Relaxed point defects in MgAl2Te2S2 (R-3m)

Each is one defect in a periodic cell, named by the atoms that it adds and removes. Nearby atoms may have rearranged, and its site needn't be the most stable one. Unless it was free, the lattice is the bulk crystal's, which may come from another functional.

Li in place of one Mg atom (Al14LiMg6S14Te14, charge +1), loosely relaxed in r2SCAN+rVV10:
49
Lattice="-10.0416 3.4785 0 -2.0083 10.4355 0 -2.0083 -1.1595 -13.0606" pbc="T T T"
Mg -7.989 9.246 -13.056
Mg -12.076 9.156 -12.832
S -10.05 3.14 -12.184
S -4.127 0.044 -11.761
S -5.943 3.509 -11.755
S -11.996 6.832 -11.8
S -8.036 6.893 -11.836
S -10.018 10.388 -11.781
S -4.002 6.862 -11.73
Al -10.034 2.975 -9.889
Al -7.984 6.76 -9.672
Al -5.996 3.307 -9.589
Al -12.043 6.749 -9.63
Al -4.015 6.688 -9.58
Al -9.975 10.203 -9.617
Al -6.042 10.271 -9.619
Te -10.012 5.394 -8.663
Te -8.044 2.097 -8.405
Te -3.992 9.068 -8.421
Te -4.002 2.145 -8.31
Te -6.046 5.603 -8.295
Te -8.016 9.041 -8.322
Te -11.992 9.051 -8.335
Te -2.039 3.718 -4.761
Te -4.01 7.138 -4.764
Te -6.056 10.608 -4.76
Te -10.071 3.706 -4.662
Te -8.074 7.187 -4.725
Te -6.092 3.675 -4.644
Te -10.088 10.828 -4.396
Al -4.021 2.491 -3.492
Al -6.025 6.036 -3.476
Al -10.107 6.054 -3.457
Al -4.076 9.434 -3.454
Al -2.071 5.985 -3.387
Al -8.045 9.49 -3.423
Al -8.108 2.812 -3.178
S -3.906 2.301 -1.328
S -5.991 5.83 -1.309
S -10.017 5.907 -1.31
S -4.089 9.244 -1.308
S -8.054 9.425 -1.251
S -2.002 5.838 -1.225
S -10.018 13.075 -0.887
Mg -8.001 7.084 -0.241
Mg -5.662 3.467 -0.012
Mg -1.965 3.473 -0.001
Mg -3.985 6.997 -0.005
Li -2.397 10.465 0
